Relaxed structures from a DFT study of an O vacancy holding one H in amorphous InGaZnO4 (cooled at 270 K/ps)

They can include metastable forms and reference structures, such as a clean host or a free molecule. Learned potentials proposed many of the starting structures, and made any amorphous part.

A periodic cell (Ga24HIn24O95Zn24, charge +1), relaxed in r2SCAN:
168
Lattice="13.0541 0 0 0 13.0541 0 0 0 13.0541" pbc="T T T"
O 12.61 6.79 0.029
O 11.198 4.236 0.183
O 9.735 1.922 0.258
O 4.308 11.8 0.28
O 10.039 11.717 0.387
In 4.832 6.915 0.557
O 7.201 10.27 0.668
O 9.623 8.109 0.779
O 13.051 2.276 0.97
Zn 6.729 4.54 0.99
O 0.343 12.156 1.037
In 2.503 12.746 0.988
Ga 11.235 2.632 1.181
Zn 3.968 3.411 1.211
O 2.16 9.883 1.249
Zn 9.5 0.247 1.33
O 8.74 4.905 1.296
O 4.724 9.16 1.338
In 9.154 10.112 1.328
Zn 6.782 1.543 1.601
Ga 0.39 10.113 1.597
Zn 8.413 6.824 1.732
Zn 11.63 7.193 1.678
O 3.052 1.7 1.784
O 6.436 6.355 1.857
In 5.536 11.043 1.926
O 5.824 3.16 2.043
O 3.109 6.933 1.977
O 0.663 4.83 2.09
Ga 3.165 8.767 2.307
O 12.654 8.637 2.42
O 5.772 0.07 2.483
O 11.037 0.523 2.572
In 1.343 2.629 2.563
Ga 12.618 12.762 2.647
O 8.325 1.056 2.663
O 11.088 3.203 2.947
O 3.053 4.239 2.892
Ga 2.025 5.854 2.91
O 3.219 12.148 2.862
Zn 9.527 4.535 3.017
O 10.987 6.1 3.103
O 9.964 10.044 3.19
Zn 4.113 0.803 3.355
O 0.091 11.094 3.36
H 3.561 3.858 3.634
O 0.735 0.72 3.688
O 8.413 6.267 3.7
O 6.72 10.745 3.665
Ga 6.554 5.962 3.762
In 12.45 4.789 3.855
Zn 5.851 3.56 3.984
In 9.931 1.611 4.082
O 3.188 8.763 4.088
Zn 1.807 12.051 4.11
In 11.894 9.435 4.164
In 7.044 12.94 4.159
O 1.03 6.328 4.401
O 6.06 7.642 4.467
O 4.128 2.371 4.609
O 0.858 3.28 4.585
O 9.119 3.483 4.684
Ga 9.298 10.796 4.72
O 8.994 12.602 4.748
Ga 6.573 9.395 4.942
In 9.975 6.457 5.109
O 6.834 2.189 5.236
Zn 13.046 1.634 5.344
O 5.258 12.926 5.381
In 4.252 7.402 5.47
O 10.945 8.207 5.541
Zn 2.404 9.761 5.536
O 11.451 5.024 5.648
O 0.433 9.211 5.648
O 8.214 9.722 5.747
O 10.967 10.867 5.655
O 11.214 1.46 5.874
In 2.591 3.181 5.948
Ga 1.083 7.451 5.895
O 2.499 11.624 5.858
Ga 8.021 3.398 6.125
O 3.334 5.243 6.143
O 5.124 9.594 6.081
Ga 5.377 1.546 6.201
Zn 10.642 12.598 6.428
Zn 4.55 11.493 6.465
O 2.685 8.11 6.596
O 6.917 4.708 6.712
O 1.381 1.344 6.77
Zn 5.057 4.742 6.83
O 9.035 6.899 6.933
Zn 9.58 8.758 6.86
Zn 12.353 10.22 6.951
Zn 1.275 12.465 7.13
O 4.378 2.814 7.225
O 9.207 0.515 7.254
In 12.513 4.775 7.327
O 0.722 6.499 7.441
O 5.254 6.834 7.354
O 12.322 12.195 7.594
Ga 10.399 1.903 7.725
O 9.049 3.24 7.733
O 1.389 3.817 7.708
O 6.122 0.89 7.87
In 7.289 6.515 7.852
Zn 2.479 5.568 7.978
In 4.934 8.829 8.141
O 4.709 10.938 8.335
Zn 7.795 0.061 8.367
O 11.846 3.024 8.354
Ga 1.235 2.125 8.51
O 12.691 9.236 8.616
O 9.767 9.709 8.61
O 1.804 11.665 8.748
O 6.97 8.511 8.772
In 4.781 1.78 9.12
O 11.825 5.689 9.136
Zn 12.917 7.253 9.1
O 3.299 8.553 9.336
Ga 12.091 12.87 9.346
O 10.586 0.895 9.397
Ga 8.493 3.717 9.442
Ga 8.112 9.776 9.436
O 2.776 1.796 9.521
O 7.48 5.232 9.528
O 7.414 11.511 9.453
In 1.677 9.782 9.553
O 0.448 0.947 9.744
Ga 11.253 9.755 9.686
O 3.026 5.472 9.826
Ga 5.581 11.414 9.838
Ga 11.671 4.082 9.966
O 7.981 2.067 10.265
In 2.473 12.793 10.345
O 11.777 11.361 10.408
O 4.731 12.971 10.427
Zn 2.902 7.198 10.631
O 0.908 7.975 10.636
O 5.185 3.046 10.694
O 9.99 3.714 10.679
O 11.176 8.477 11.042
O 13.008 3.706 11.116
O 8.447 9.242 11.244
In 10.018 1.586 11.266
Zn 7.289 6.038 11.271
O 5.49 10.189 11.262
O 2.244 10.849 11.282
In 3.545 4.194 11.35
Ga 6.763 2.64 11.565
O 9.242 6.225 11.709
O 11.863 0.718 11.911
Ga 9.64 7.953 11.937
In 0.606 1.894 11.96
Ga 12.803 8.264 12.038
O 2.188 0.608 12.208
O 7.556 4.17 12.215
Ga 6.799 9.267 12.191
Zn 5.2 0.038 12.308
O 6.474 7.451 12.279
O 3.471 7.807 12.308
In 3.601 9.875 12.49
In 11.923 11.793 12.498
Ga 9.481 4.626 12.635
O 2.064 3.701 12.713
O 6.504 1.283 12.752
In 0.206 4.785 13.007
O 4.7 4.815 13.045
O 12.607 9.846 12.965

A periodic cell (Ga24HIn24O95Zn24, charge +1), relaxed in HSE06:
168
Lattice="13.0541 0 0 0 13.0541 0 0 0 13.0541" pbc="T T T"
O 12.65 6.792 0.022
O 11.192 4.281 0.186
O 9.769 1.932 0.259
O 4.298 11.812 0.284
O 10.043 11.715 0.393
In 4.838 6.924 0.561
O 7.201 10.293 0.675
O 9.585 8.138 0.782
O 13.034 2.291 0.955
Zn 6.742 4.555 1.012
O 0.329 12.151 1.043
In 2.488 12.759 0.971
Ga 11.233 2.689 1.177
Zn 3.984 3.427 1.225
O 2.156 9.871 1.234
Zn 9.537 0.265 1.338
O 8.749 4.905 1.303
O 4.727 9.183 1.321
In 9.148 10.128 1.333
Zn 6.786 1.551 1.609
Ga 0.396 10.121 1.591
O 3.019 1.714 1.724
Zn 8.428 6.823 1.749
Zn 11.713 7.15 1.7
O 6.44 6.366 1.858
In 5.529 11.062 1.916
O 5.833 3.172 2.046
O 3.135 6.939 2.012
O 0.65 4.84 2.073
Ga 3.173 8.776 2.288
O 12.642 8.659 2.415
O 5.759 0.084 2.49
In 1.328 2.632 2.538
O 11.03 0.478 2.631
O 8.326 1.051 2.66
Ga 12.618 12.745 2.661
O 3.206 12.193 2.838
O 3.045 4.215 2.866
Ga 2.043 5.82 2.895
O 11.084 3.195 2.95
Zn 9.527 4.529 3.034
O 11.006 6.091 3.115
O 9.958 10.088 3.187
Zn 4.096 0.86 3.299
O 0.112 11.083 3.362
H 3.471 3.697 3.601
O 6.71 10.783 3.644
O 0.732 0.724 3.671
O 8.428 6.247 3.712
Ga 6.558 5.987 3.765
In 12.46 4.778 3.86
Zn 5.769 3.568 3.996
In 9.921 1.593 4.089
O 3.254 8.892 4.056
In 11.883 9.443 4.149
Zn 1.824 12.084 4.104
In 7.032 12.942 4.144
O 1.046 6.31 4.373
O 6.119 7.711 4.411
O 4.04 2.459 4.487
O 0.856 3.275 4.56
O 9.124 3.459 4.7
Ga 9.335 10.847 4.725
O 8.969 12.634 4.756
Ga 6.621 9.448 4.923
In 9.992 6.472 5.108
Zn 13.042 1.642 5.323
O 6.813 2.197 5.254
In 4.333 7.59 5.431
O 5.297 12.923 5.435
O 10.877 8.257 5.509
Zn 2.298 9.747 5.493
O 0.394 9.135 5.644
O 11.009 10.903 5.627
O 11.485 5.072 5.653
O 8.231 9.794 5.747
O 11.214 1.466 5.874
Ga 1.105 7.384 5.885
O 2.48 11.601 5.853
In 2.6 3.125 5.955
Ga 8.007 3.405 6.12
O 5.178 9.602 6.085
O 3.284 5.135 6.224
Ga 5.496 1.472 6.319
Zn 10.709 12.614 6.447
O 2.693 8.091 6.518
Zn 4.514 11.466 6.456
O 1.379 1.32 6.747
O 6.899 4.692 6.739
Zn 5.049 4.76 6.73
O 9.004 6.898 6.906
Zn 9.527 8.759 6.859
Zn 12.33 10.18 6.946
Zn 1.273 12.446 7.148
O 4.392 2.699 7.198
O 9.243 0.476 7.276
In 12.506 4.762 7.341
O 5.281 6.883 7.277
O 0.735 6.468 7.444
O 12.331 12.172 7.627
Ga 10.371 1.905 7.733
O 8.997 3.21 7.742
O 1.345 3.761 7.731
In 7.28 6.498 7.846
O 6.197 0.884 7.975
Zn 2.465 5.486 8.011
In 4.966 8.825 8.16
O 4.739 10.919 8.338
Zn 7.863 0.015 8.419
O 11.766 3.055 8.353
Ga 1.254 2.073 8.496
O 12.686 9.235 8.624
O 9.763 9.684 8.626
O 6.978 8.486 8.792
O 1.825 11.646 8.757
In 4.786 1.767 9.144
O 11.835 5.693 9.137
Zn 12.929 7.254 9.087
O 3.29 8.533 9.281
O 10.569 0.902 9.418
Ga 12.068 12.872 9.368
O 2.788 1.706 9.48
Ga 8.478 3.716 9.451
O 7.481 5.24 9.528
Ga 8.117 9.75 9.46
O 7.424 11.48 9.482
In 1.692 9.772 9.553
O 0.429 0.95 9.729
Ga 11.252 9.748 9.695
Ga 5.59 11.405 9.846
O 3.032 5.471 9.854
Ga 11.646 4.092 9.963
O 7.986 2.087 10.306
O 11.755 11.356 10.417
In 2.484 12.766 10.351
O 4.737 12.954 10.437
Zn 2.911 7.218 10.626
O 0.91 7.988 10.631
O 5.164 3.035 10.714
O 9.973 3.732 10.69
O 12.953 3.685 11.129
O 11.174 8.481 11.06
In 10.027 1.61 11.275
Zn 7.291 6.053 11.273
O 8.44 9.24 11.262
O 5.493 10.19 11.275
O 2.28 10.826 11.266
In 3.554 4.219 11.373
Ga 6.755 2.655 11.583
O 9.236 6.244 11.72
O 11.857 0.697 11.89
In 0.579 1.887 11.948
Ga 9.638 7.966 11.957
Ga 12.81 8.271 12.036
O 2.129 0.578 12.189
O 7.542 4.187 12.228
Ga 6.797 9.275 12.213
Zn 5.218 0.032 12.309
O 6.462 7.464 12.282
O 3.486 7.813 12.31
In 3.611 9.876 12.499
In 11.91 11.787 12.502
Ga 9.472 4.649 12.636
O 2.037 3.709 12.662
O 6.499 1.296 12.76
In 0.207 4.782 12.986
O 12.627 9.854 12.954
O 4.683 4.836 13.051
